Relaxed structures: P63/mmc Ta3AlC2(0001) on Fm-3m Cu(110)

10 cells of Ta3AlC2(0001) on 9 of Cu(110), with [14-50] along [3-3-2]; the film is strained by +2.9% and −4.1% in the plane and +0.6% along its normal. The learned potential PET-MAD placed the film on the substrate, for up to three pairs of terminations. DFT then relaxed up to 6 Å on each side of the interface, with the rest of the substrate held and the rest of the film rigid, and the same atoms of each slab alone.

The interface (20 Al, 40 C, 90 Cu and 60 Ta atoms), relaxed in r2SCAN+rVV10:
210
Lattice="7.5718 3.5694 0 -7.5718 7.1388 0 0 0 43.2" pbc="T T F"
Cu -1.258 1.783 6.545
Cu 1.266 1.783 6.545
Cu -3.782 5.352 6.545
Cu -1.258 5.352 6.545
Cu 1.265 5.352 6.545
Cu 3.789 5.352 6.545
Cu -3.782 8.921 6.545
Cu -1.258 8.921 6.545
Cu 1.265 8.921 6.545
Cu -2.52 3.568 7.68
Cu 0.004 3.568 7.68
Cu 2.528 3.568 7.68
Cu 5.052 3.568 7.68
Cu -7.568 7.137 7.68
Cu -5.044 7.137 7.68
Cu -2.52 7.137 7.68
Cu 0.004 7.137 7.68
Cu 2.528 7.137 7.68
Cu -1.257 1.785 8.977
Cu 1.267 1.785 8.977
Cu -3.781 5.354 8.977
Cu -1.257 5.354 8.977
Cu 1.267 5.354 8.977
Cu 3.791 5.354 8.977
Cu -3.781 8.924 8.977
Cu -1.257 8.924 8.977
Cu 1.267 8.924 8.977
Cu 0.001 0 10.212
Cu -2.523 3.569 10.212
Cu 0.001 3.569 10.212
Cu 2.525 3.569 10.212
Cu 5.049 3.569 10.212
Cu -5.047 7.139 10.212
Cu -2.523 7.139 10.212
Cu 0.001 7.139 10.212
Cu 2.525 7.139 10.212
Cu -1.262 1.785 11.451
Cu 1.262 1.785 11.451
Cu 3.786 1.785 11.451
Cu -3.786 5.354 11.451
Cu -1.262 5.354 11.451
Cu 1.262 5.354 11.451
Cu 3.786 5.354 11.451
Cu -1.262 8.924 11.451
Cu 1.262 8.924 11.451
Cu 5.061 3.547 12.729
Cu -2.527 3.574 12.7
Cu 0.001 3.569 12.664
Cu 2.527 3.564 12.699
Cu -5.046 7.111 12.721
Cu -2.525 7.171 12.724
Cu 2.513 7.161 12.732
Cu 0.003 7.2 12.79
Cu 0.002 10.649 12.79
Cu 1.269 1.761 13.878
Cu -1.265 5.382 13.87
Cu 3.786 5.352 13.914
Cu -1.246 1.786 13.951
Cu -3.801 5.361 13.99
Cu 1.244 5.352 13.952
Cu -3.767 8.924 13.997
Cu -1.254 8.923 14.148
Cu 1.261 8.923 14.155
Cu 0.001 3.568 15.091
Cu -2.686 3.496 15.174
Cu 2.688 3.643 15.181
Cu 5.095 3.684 15.231
Cu 2.478 7.012 15.232
Cu -2.511 7.098 15.247
Cu -5.051 7.187 15.239
Cu 7.554 3.582 15.44
Cu 0.019 7.14 15.459
Cu 1.405 1.99 16.209
Cu -1.399 5.151 16.195
Cu -1.39 1.97 16.463
Cu 1.387 5.172 16.465
Cu -4.177 5.277 16.47
Cu -3.39 8.991 16.5
Cu 3.79 5.356 17.122
Cu -1.084 8.431 17.415
Cu 1.082 9.403 17.353
Cu 5.555 3.515 17.648
Cu 2.651 3.315 17.735
Cu 0.008 3.562 17.655
Cu -2.645 3.837 17.723
Cu -2.697 6.631 17.665
Cu 2.025 7.199 17.654
Cu -4.886 7.621 17.669
Cu 0.238 0.952 17.84
Cu -0.248 6.169 17.844
Ta -1.198 2.441 19.713
Ta 1.148 4.676 19.73
Ta -4.905 6.016 19.705
Ta -2.684 8.215 19.702
Ta 1.844 1.795 19.767
Ta 4.144 3.929 19.79
Ta -1.878 5.315 19.783
Ta 3.435 6.752 19.789
Ta 0.42 7.525 19.806
Ta -0.405 10.276 19.788
C 3.621 2.24 20.995
C 0.579 2.966 20.989
C -2.411 3.652 21.038
C 5.903 4.366 21.02
C 2.875 5.101 21.029
C -0.138 5.817 21.027
C -3.171 6.522 20.989
C -6.196 7.216 20.983
C 2.15 7.951 21.036
C -0.937 8.642 21.025
Ta 0.076 1.272 22.306
Ta 5.367 2.695 22.331
Ta 2.339 3.414 22.319
Ta -0.673 4.127 22.32
Ta -3.7 4.852 22.331
Ta 1.596 6.276 22.344
Ta -1.443 6.986 22.316
Ta -4.47 7.697 22.288
Ta 4.624 5.556 22.357
Ta 0.841 9.133 22.351
C 1.814 1.74 23.646
C -1.206 2.454 23.654
C 4.079 3.88 23.66
C 1.059 4.598 23.657
C -1.967 5.313 23.659
C -4.997 6.031 23.652
C 3.332 6.745 23.664
C 0.297 7.458 23.659
C -2.736 8.167 23.651
C -0.459 10.314 23.655
Ta 3.553 2.211 24.93
Ta 0.524 2.925 24.93
Ta -2.504 3.639 24.93
Ta 5.825 4.353 24.93
Ta 2.796 5.067 24.93
Ta -0.233 5.781 24.93
Ta -3.261 6.495 24.93
Ta -6.29 7.208 24.93
Ta 2.039 7.922 24.93
Ta -0.99 8.636 24.93
Al -0.018 1.249 27.157
Al 5.282 2.676 27.157
Al 2.253 3.39 27.157
Al -0.776 4.104 27.157
Al -3.804 4.818 27.157
Al 4.525 5.532 27.157
Al 1.496 6.246 27.157
Al -1.533 6.96 27.157
Al -4.561 7.673 27.157
Al 0.739 9.101 27.157
Ta 3.556 2.212 29.385
Ta 0.527 2.925 29.385
Ta -2.501 3.639 29.385
Ta 5.828 4.353 29.385
Ta 2.799 5.067 29.385
Ta -0.23 5.781 29.385
Ta -3.259 6.495 29.385
Ta -6.287 7.209 29.385
Ta 2.042 7.923 29.385
Ta -0.987 8.636 29.385
C 1.818 1.74 30.663
C -1.21 2.454 30.663
C 4.09 3.882 30.663
C 1.061 4.596 30.663
C -1.968 5.31 30.663
C -4.996 6.024 30.663
C 3.333 6.738 30.663
C 0.304 7.451 30.663
C -2.725 8.165 30.663
C -0.453 10.307 30.663
Ta 0.074 1.27 31.975
Ta 5.374 2.698 31.975
Ta 2.345 3.411 31.975
Ta -0.683 4.125 31.975
Ta -3.712 4.839 31.975
Ta 4.617 5.553 31.975
Ta 1.588 6.267 31.975
Ta -1.441 6.981 31.975
Ta -4.469 7.695 31.975
Ta 0.831 9.123 31.975
C 3.627 2.226 33.289
C 0.599 2.939 33.289
C -2.43 3.653 33.289
C 5.899 4.367 33.289
C 2.87 5.081 33.289
C -0.159 5.795 33.289
C -3.187 6.509 33.289
C -6.216 7.223 33.289
C 2.113 7.936 33.289
C -0.916 8.65 33.289
Ta 1.89 1.758 34.545
Ta -1.138 2.471 34.545
Ta 4.162 3.899 34.545
Ta 1.133 4.613 34.545
Ta -1.896 5.327 34.545
Ta -4.924 6.041 34.545
Ta 3.405 6.755 34.545
Ta 0.376 7.469 34.545
Ta -2.653 8.182 34.545
Ta -0.381 10.324 34.545
Al 0.16 1.287 36.746
Al 5.461 2.714 36.746
Al 2.432 3.428 36.746
Al -0.597 4.142 36.746
Al -3.626 4.856 36.746
Al 4.704 5.57 36.746
Al 1.675 6.284 36.746
Al -1.354 6.998 36.746
Al -4.383 7.711 36.746
Al 0.918 9.139 36.746

The strained slab of P63/mmc Ta3AlC2(0001) alone (20 Al, 40 C and 60 Ta atoms), relaxed in r2SCAN+rVV10:
120
Lattice="7.5718 3.5694 0 -7.5718 7.1388 0 0 0 30.24" pbc="T T F"
Ta 1.908 1.774 6.654
Ta -1.121 2.487 6.654
Ta 4.179 3.915 6.654
Ta 1.151 4.629 6.654
Ta -1.878 5.343 6.654
Ta -4.906 6.057 6.654
Ta 3.422 6.771 6.654
Ta 0.394 7.485 6.654
Ta -2.635 8.199 6.654
Ta -0.364 10.34 6.654
C 3.643 2.241 7.868
C 0.614 2.955 7.868
C -2.414 3.669 7.868
C 5.914 4.382 7.868
C 2.886 5.096 7.868
C -0.143 5.81 7.868
C -3.172 6.524 7.868
C -6.201 7.238 7.868
C 2.129 7.952 7.868
C -0.9 8.666 7.868
Ta 0.086 1.284 9.185
Ta 5.386 2.712 9.185
Ta 2.358 3.426 9.185
Ta -0.671 4.139 9.185
Ta -3.7 4.853 9.185
Ta 4.629 5.567 9.185
Ta 1.6 6.281 9.185
Ta -1.428 6.995 9.185
Ta -4.457 7.709 9.185
Ta 0.843 9.136 9.185
C 1.824 1.751 10.523
C -1.205 2.465 10.523
C 4.096 3.892 10.523
C 1.067 4.606 10.523
C -1.962 5.32 10.522
C -4.991 6.034 10.523
C 3.338 6.748 10.522
C 0.31 7.462 10.523
C -2.719 8.176 10.522
C -0.448 10.317 10.523
Ta 3.553 2.215 11.796
Ta 0.524 2.929 11.796
Ta -2.505 3.643 11.796
Ta 5.824 4.357 11.796
Ta 2.796 5.071 11.796
Ta -0.233 5.784 11.796
Ta -3.262 6.498 11.796
Ta -6.291 7.212 11.796
Ta 2.038 7.926 11.796
Ta -0.99 8.64 11.796
Al -0.019 1.252 14.023
Al 5.281 2.68 14.023
Al 2.253 3.394 14.023
Al -0.776 4.108 14.023
Al -3.805 4.822 14.023
Al 4.524 5.535 14.023
Al 1.496 6.249 14.023
Al -1.533 6.963 14.023
Al -4.562 7.677 14.023
Al 0.738 9.105 14.023
Ta 3.556 2.215 16.251
Ta 0.527 2.929 16.251
Ta -2.502 3.643 16.251
Ta 5.827 4.357 16.251
Ta 2.798 5.071 16.251
Ta -0.23 5.785 16.251
Ta -3.259 6.498 16.251
Ta -6.288 7.212 16.251
Ta 2.041 7.926 16.251
Ta -0.987 8.64 16.251
C 1.818 1.744 17.529
C -1.211 2.458 17.529
C 4.09 3.886 17.529
C 1.061 4.6 17.529
C -1.968 5.314 17.529
C -4.997 6.027 17.529
C 3.332 6.741 17.529
C 0.304 7.455 17.529
C -2.725 8.169 17.529
C -0.454 10.311 17.529
Ta 0.073 1.274 18.841
Ta 5.374 2.701 18.841
Ta 2.345 3.415 18.841
Ta -0.684 4.129 18.841
Ta -3.713 4.843 18.841
Ta 4.616 5.557 18.841
Ta 1.588 6.271 18.841
Ta -1.441 6.984 18.841
Ta -4.47 7.698 18.841
Ta 0.83 9.126 18.841
C 3.627 2.229 20.155
C 0.598 2.943 20.155
C -2.431 3.657 20.155
C 5.898 4.371 20.155
C 2.87 5.085 20.155
C -0.159 5.799 20.155
C -3.188 6.513 20.155
C -6.217 7.226 20.155
C 2.112 7.94 20.155
C -0.916 8.654 20.155
Ta 1.89 1.761 21.411
Ta -1.139 2.475 21.411
Ta 4.161 3.903 21.411
Ta 1.133 4.617 21.411
Ta -1.896 5.331 21.411
Ta -4.925 6.045 21.411
Ta 3.404 6.758 21.411
Ta 0.375 7.472 21.411
Ta -2.653 8.186 21.411
Ta -0.382 10.328 21.411
Al 0.16 1.29 23.612
Al 5.46 2.718 23.612
Al 2.431 3.432 23.612
Al -0.597 4.146 23.612
Al -3.626 4.86 23.612
Al 4.703 5.574 23.612
Al 1.674 6.287 23.612
Al -1.354 7.001 23.612
Al -4.383 7.715 23.612
Al 0.917 9.143 23.612

The interface (20 Al, 40 C, 90 Cu and 60 Ta atoms), relaxed in r2SCAN+rVV10:
210
Lattice="7.5718 3.5694 0 -7.5718 7.1388 0 0 0 43.2" pbc="T T F"
Cu -1.258 1.783 6.696
Cu 1.266 1.783 6.696
Cu -3.782 5.352 6.696
Cu -1.258 5.352 6.696
Cu 1.265 5.352 6.696
Cu 3.789 5.352 6.696
Cu -3.782 8.921 6.696
Cu -1.258 8.921 6.696
Cu 1.265 8.921 6.696
Cu -2.52 3.568 7.832
Cu 0.004 3.568 7.832
Cu 2.528 3.568 7.832
Cu 5.052 3.568 7.832
Cu -7.568 7.137 7.832
Cu -5.044 7.137 7.832
Cu -2.52 7.137 7.832
Cu 0.004 7.137 7.832
Cu 2.528 7.137 7.832
Cu -1.257 1.785 9.129
Cu 1.267 1.785 9.129
Cu -3.781 5.354 9.129
Cu -1.257 5.354 9.129
Cu 1.267 5.354 9.129
Cu 3.791 5.354 9.129
Cu -3.781 8.924 9.129
Cu -1.257 8.924 9.129
Cu 1.267 8.924 9.129
Cu 0.001 0 10.364
Cu -2.523 3.569 10.364
Cu 0.001 3.569 10.364
Cu 2.525 3.569 10.364
Cu 5.049 3.569 10.364
Cu -5.047 7.139 10.364
Cu -2.523 7.139 10.364
Cu 0.001 7.139 10.364
Cu 2.525 7.139 10.364
Cu -1.262 1.785 11.602
Cu 1.262 1.785 11.602
Cu 3.786 1.785 11.602
Cu -3.786 5.354 11.602
Cu -1.262 5.354 11.602
Cu 1.262 5.354 11.602
Cu 3.786 5.354 11.602
Cu -1.262 8.924 11.602
Cu 1.262 8.924 11.602
Cu -0.003 3.574 12.843
Cu 2.523 3.567 12.832
Cu 5.052 3.562 12.844
Cu -2.53 3.584 12.88
Cu -5.04 7.115 12.918
Cu -2.527 7.129 12.876
Cu 0.003 7.144 12.852
Cu 2.533 7.163 12.884
Cu 0.014 10.692 12.863
Cu -1.237 1.776 14.096
Cu 1.277 1.779 14.111
Cu 3.794 5.337 14.104
Cu -1.288 5.367 14.143
Cu 1.26 5.355 14.072
Cu -3.79 8.917 14.098
Cu -1.251 8.921 14.117
Cu -3.785 5.362 14.245
Cu 1.278 8.918 14.183
Cu -0.099 3.56 15.307
Cu 2.511 3.569 15.296
Cu 5.149 3.609 15.317
Cu -0.01 7.112 15.343
Cu 0.071 0.044 15.365
Cu -2.553 3.486 15.38
Cu 2.561 7.073 15.408
Cu -2.545 7.2 15.415
Cu -5.021 7.136 15.568
Cu 3.895 2.003 16.526
Cu 1.158 5.221 16.5
Cu 1.211 1.95 16.605
Cu -1.066 8.998 16.616
Cu 3.776 5.164 16.654
Cu -1.598 5.355 16.67
Cu 1.37 8.78 16.7
Cu -1.249 1.728 16.76
Cu -3.964 5.57 17.614
Cu -0.072 6.873 17.749
Cu -2.746 3.438 17.815
Cu -0.171 3.682 17.787
Cu 2.322 6.786 17.833
Cu -7.204 7.072 17.828
Cu 5.174 3.47 17.928
Cu -2.404 7.526 17.894
Cu 2.413 3.625 17.977
Cu -4.878 7.873 18.003
Al 3.853 4.857 19.535
Al 0.852 5.244 19.492
Al -0.275 8.404 19.522
Al 1.273 2.154 19.564
Al -2.12 5.841 19.552
Al -3.323 9.002 19.621
Al -4.229 3.994 19.746
Al -5.395 6.446 19.721
Al -1.407 3.133 19.781
Al 6.694 3.97 19.767
Ta 2.081 4.073 21.811
Ta 1.316 6.94 21.81
Ta -1.742 7.65 21.838
Ta -0.207 1.936 21.922
Ta 5.065 3.368 21.88
Ta -0.936 4.816 21.88
Ta -3.985 5.516 21.913
Ta 4.354 6.22 21.913
Ta -4.779 8.355 21.88
Ta 0.513 9.778 21.887
C 3.331 2.894 23.138
C 0.337 3.621 23.141
C 2.576 5.749 23.115
C -0.432 6.486 23.119
C -3.47 7.193 23.147
C 1.826 8.598 23.135
C -1.22 9.314 23.141
C 1.066 0.742 23.163
C -2.694 4.33 23.158
C 5.617 5.029 23.168
Ta 0.853 5.288 24.437
Ta 0.089 8.135 24.445
Ta 1.605 2.428 24.457
Ta -1.427 3.144 24.472
Ta 6.899 3.85 24.473
Ta 3.869 4.565 24.461
Ta -2.18 6.001 24.455
Ta -5.214 6.709 24.466
Ta 3.116 7.424 24.464
Ta -2.942 8.849 24.45
C -0.136 1.958 25.776
C 5.165 3.386 25.776
C 2.136 4.1 25.776
C -0.893 4.814 25.776
C -3.921 5.527 25.776
C 4.408 6.241 25.776
C 1.379 6.955 25.776
C -1.65 7.669 25.776
C -4.679 8.383 25.776
C 0.622 9.811 25.776
Ta 1.159 0.775 27.052
Ta 3.43 2.917 27.052
Ta 0.401 3.631 27.052
Ta -2.627 4.344 27.052
Ta 5.702 5.058 27.052
Ta 2.673 5.772 27.052
Ta -0.356 6.486 27.052
Ta -3.385 7.2 27.052
Ta 1.916 8.628 27.052
Ta -1.113 9.341 27.052
Al 1.707 2.45 29.276
Al -1.322 3.164 29.276
Al 7.007 3.878 29.276
Al 3.978 4.592 29.276
Al 0.95 5.306 29.276
Al -2.079 6.02 29.276
Al -5.108 6.734 29.276
Al 3.221 7.447 29.276
Al 0.192 8.161 29.276
Al -2.836 8.875 29.276
Ta 1.156 0.776 31.502
Ta 3.428 2.918 31.502
Ta 0.399 3.632 31.502
Ta -2.63 4.346 31.502
Ta 5.699 5.06 31.502
Ta 2.671 5.774 31.502
Ta -0.358 6.487 31.502
Ta -3.387 7.201 31.502
Ta 1.914 8.629 31.502
Ta -1.115 9.343 31.502
C -0.14 1.956 32.77
C 5.16 3.384 32.77
C 2.131 4.098 32.77
C -0.897 4.812 32.77
C -3.926 5.526 32.77
C 4.403 6.24 32.77
C 1.374 6.954 32.77
C -1.654 7.668 32.77
C -4.683 8.381 32.77
C 0.617 9.809 32.77
Ta 1.595 2.424 34.099
Ta -1.433 3.138 34.099
Ta 6.896 3.852 34.099
Ta 3.867 4.566 34.099
Ta 0.838 5.28 34.099
Ta -2.191 5.994 34.099
Ta -5.219 6.707 34.099
Ta 3.11 7.421 34.099
Ta 0.081 8.135 34.099
Ta -2.948 8.849 34.099
C 1.076 0.758 35.41
C 3.348 2.9 35.41
C 0.319 3.613 35.41
C -2.709 4.327 35.41
C 5.62 5.041 35.41
C 2.591 5.755 35.41
C -0.438 6.469 35.41
C -3.467 7.183 35.41
C 1.834 8.611 35.41
C -1.195 9.324 35.41
Ta -0.2 1.947 36.667
Ta 5.1 3.375 36.667
Ta 2.071 4.088 36.667
Ta -0.957 4.802 36.667
Ta -3.986 5.516 36.667
Ta 4.343 6.23 36.667
Ta 1.314 6.944 36.667
Ta -1.715 7.658 36.667
Ta -4.743 8.372 36.667
Ta 0.557 9.8 36.667

The strained slab of P63/mmc Ta3AlC2(0001) alone (20 Al, 40 C and 60 Ta atoms), relaxed in r2SCAN+rVV10:
120
Lattice="7.5718 3.5694 0 -7.5718 7.1388 0 0 0 30.24" pbc="T T F"
Al 1.539 2.405 6.581
Al -1.49 3.119 6.581
Al 6.84 3.833 6.581
Al 3.81 4.547 6.581
Al 0.782 5.261 6.581
Al -2.246 5.975 6.581
Al -5.276 6.689 6.581
Al 3.053 7.403 6.581
Al 0.025 8.117 6.581
Al -3.004 8.83 6.581
Ta -0.196 1.926 8.813
Ta 5.104 3.354 8.813
Ta 2.075 4.067 8.813
Ta -0.954 4.781 8.813
Ta -3.982 5.495 8.813
Ta 4.347 6.209 8.813
Ta 1.318 6.923 8.813
Ta -1.711 7.637 8.813
Ta -4.739 8.351 8.813
Ta 0.561 9.778 8.813
C 1.086 0.743 10.086
C 3.357 2.885 10.086
C 0.329 3.599 10.086
C -2.7 4.313 10.086
C 5.629 5.027 10.086
C 2.6 5.74 10.086
C -0.428 6.454 10.086
C -3.457 7.168 10.086
C 1.843 8.596 10.086
C -1.186 9.31 10.086
Ta 1.614 2.416 11.408
Ta -1.414 3.13 11.408
Ta 6.915 3.844 11.408
Ta 3.886 4.558 11.408
Ta 0.857 5.272 11.408
Ta -2.172 5.986 11.408
Ta -5.2 6.699 11.408
Ta 3.129 7.413 11.408
Ta 0.1 8.127 11.408
Ta -2.929 8.841 11.408
C -0.124 1.948 12.717
C 5.177 3.376 12.717
C 2.148 4.09 12.717
C -0.881 4.804 12.717
C -3.91 5.518 12.717
C 4.419 6.232 12.717
C 1.391 6.946 12.717
C -1.638 7.659 12.717
C -4.667 8.373 12.717
C 0.634 9.801 12.717
Ta 1.17 0.765 13.994
Ta 3.442 2.907 13.994
Ta 0.413 3.621 13.994
Ta -2.615 4.335 13.994
Ta 5.713 5.048 13.994
Ta 2.685 5.762 13.994
Ta -0.344 6.476 13.994
Ta -3.373 7.19 13.994
Ta 1.928 8.618 13.994
Ta -1.101 9.332 13.994
Al 1.719 2.441 16.217
Al -1.31 3.154 16.217
Al 7.019 3.868 16.217
Al 3.99 4.582 16.217
Al 0.961 5.296 16.217
Al -2.067 6.01 16.217
Al -5.096 6.724 16.217
Al 3.233 7.438 16.217
Al 0.204 8.152 16.217
Al -2.824 8.865 16.217
Ta 1.168 0.767 18.443
Ta 3.44 2.908 18.443
Ta 0.411 3.622 18.443
Ta -2.618 4.336 18.443
Ta 5.711 5.05 18.443
Ta 2.683 5.764 18.443
Ta -0.346 6.478 18.443
Ta -3.375 7.192 18.443
Ta 1.925 8.619 18.443
Ta -1.103 9.333 18.443
C -0.128 1.947 19.712
C 5.172 3.375 19.712
C 2.143 4.088 19.712
C -0.885 4.802 19.712
C -3.914 5.516 19.712
C 4.415 6.23 19.712
C 1.386 6.944 19.712
C -1.643 7.658 19.712
C -4.671 8.372 19.712
C 0.629 9.799 19.712
Ta 1.607 2.415 21.041
Ta -1.422 3.128 21.041
Ta 6.907 3.842 21.041
Ta 3.879 4.556 21.041
Ta 0.85 5.27 21.041
Ta -2.179 5.984 21.041
Ta -5.207 6.698 21.041
Ta 3.121 7.412 21.041
Ta 0.093 8.126 21.041
Ta -2.936 8.839 21.041
C 1.088 0.748 22.351
C 3.36 2.89 22.351
C 0.331 3.604 22.351
C -2.698 4.317 22.351
C 5.631 5.031 22.351
C 2.603 5.745 22.351
C -0.426 6.459 22.351
C -3.455 7.173 22.351
C 1.845 8.601 22.351
C -1.183 9.315 22.351
Ta -0.188 1.937 23.608
Ta 5.112 3.365 23.608
Ta 2.083 4.079 23.608
Ta -0.946 4.793 23.608
Ta -3.974 5.507 23.608
Ta 4.355 6.221 23.608
Ta 1.326 6.934 23.608
Ta -1.703 7.648 23.608
Ta -4.731 8.362 23.608
Ta 0.569 9.79 23.608
